Relaxed structures from a DFT study of the gas-phase ligand exchange Rh(CH2CHCH2)(CO)2 + BH3 → RhH(CO)2 + BH2CH2CHCH2

They can include metastable forms and fragments. Learned potentials proposed many of the starting structures.

An intermediate (1 B, 5 C, 8 H, 2 O and 1 Rh atoms, singlet), relaxed in ωB97X-D3(BJ):
17
pbc="F F F"
Rh -0.883 0.432 -0.331
C 1.401 -0.866 1.024
H 2.297 -0.252 1.203
H 1.592 -1.883 1.398
C 1.057 -0.897 -0.439
H 0.675 -1.838 -0.855
C 1.209 0.17 -1.288
H 1.063 0.054 -2.365
H 1.731 1.072 -0.957
C -1.549 0.376 -2.079
O -1.921 0.34 -3.158
C -2.39 1.399 0.268
O -3.273 1.997 0.658
B 0.056 -0.231 1.656
H -0.06 1.002 1.153
H -0.976 -0.859 1.276
H -0.03 -0.016 2.837

The reactants' complex (1 B, 5 C, 8 H, 2 O and 1 Rh atoms, singlet), relaxed in ωB97X-D3(BJ):
17
pbc="F F F"
Rh -0.24 0.713 0.07
C 1.021 -0.008 1.673
H 1.341 0.956 2.091
H 0.669 -0.746 2.398
C 1.559 -0.45 0.445
H 1.472 -1.51 0.185
C 1.807 0.482 -0.587
H 2.056 0.117 -1.586
H 2.186 1.481 -0.335
C -0.916 1.397 -1.582
O -1.305 1.784 -2.577
C -1.848 0.818 1.098
O -2.799 0.856 1.719
B -1.204 -1.349 -0.71
H -2.322 -1.036 -1.032
H -0.406 -1.546 -1.592
H -1.072 -1.959 0.322
